Relaxed crystal structures

Li4Mn3Ti5O16 (P1), relaxed in r2SCAN+U:
{"group": "P1", "cell": {"a": 5.935, "b": 5.948, "c": 8.464, "alpha": 89.49, "beta": 90.44, "gamma": 88.52}, "sites": [["Li", "1a", 0, 0.25, 0], ["Li", "1a", 0.2485, 0.2455, 0.6145], ["Li", "1a", 0.7676, 0.2545, 0.383], ["Li", "1a", 0.2687, 0.7498, 0.8773], ["Mn", "1a", 0.7485, 0.7524, 0.1159], ["Mn", "1a", 0.0121, 0.7507, 0.4994], ["Mn", "1a", 0.5092, 0.7502, 0.5023], ["Ti", "1a", 0.4916, 0.2518, -0.014], ["Ti", "1a", 0.7771, 0.015, 0.7474], ["Ti", "1a", 0.2531, -0.0029, 0.2391], ["Ti", "1a", 0.7703, 0.5126, 0.7562], ["Ti", "1a", 0.2489, 0.4813, 0.2487], ["O", "1a", 0.9738, 0.2556, 0.7497], ["O", "1a", 0.0415, 0.7524, 0.2385], ["O", "1a", 0.7864, 0.985, 0.5189], ["O", "1a", 0.2804, 0.017, 0.0171], ["O", "1a", 0.0434, 0.2455, 0.2466], ["O", "1a", 0.9779, 0.7499, 0.7631], ["O", "1a", 0.2596, 0.9635, 0.4809], ["O", "1a", 0.7432, 0.0266, 0.9766], ["O", "1a", 0.5303, 0.2564, 0.7585], ["O", "1a", 0.4837, 0.7424, 0.2678], ["O", "1a", 0.7609, 0.5378, 0.5166], ["O", "1a", 0.2724, 0.4814, 0.0198], ["O", "1a", 0.4821, 0.243, 0.2367], ["O", "1a", 0.5381, 0.7576, 0.732], ["O", "1a", 0.2349, 0.5153, 0.4768], ["O", "1a", 0.7347, 0.4779, 0.9791]]}
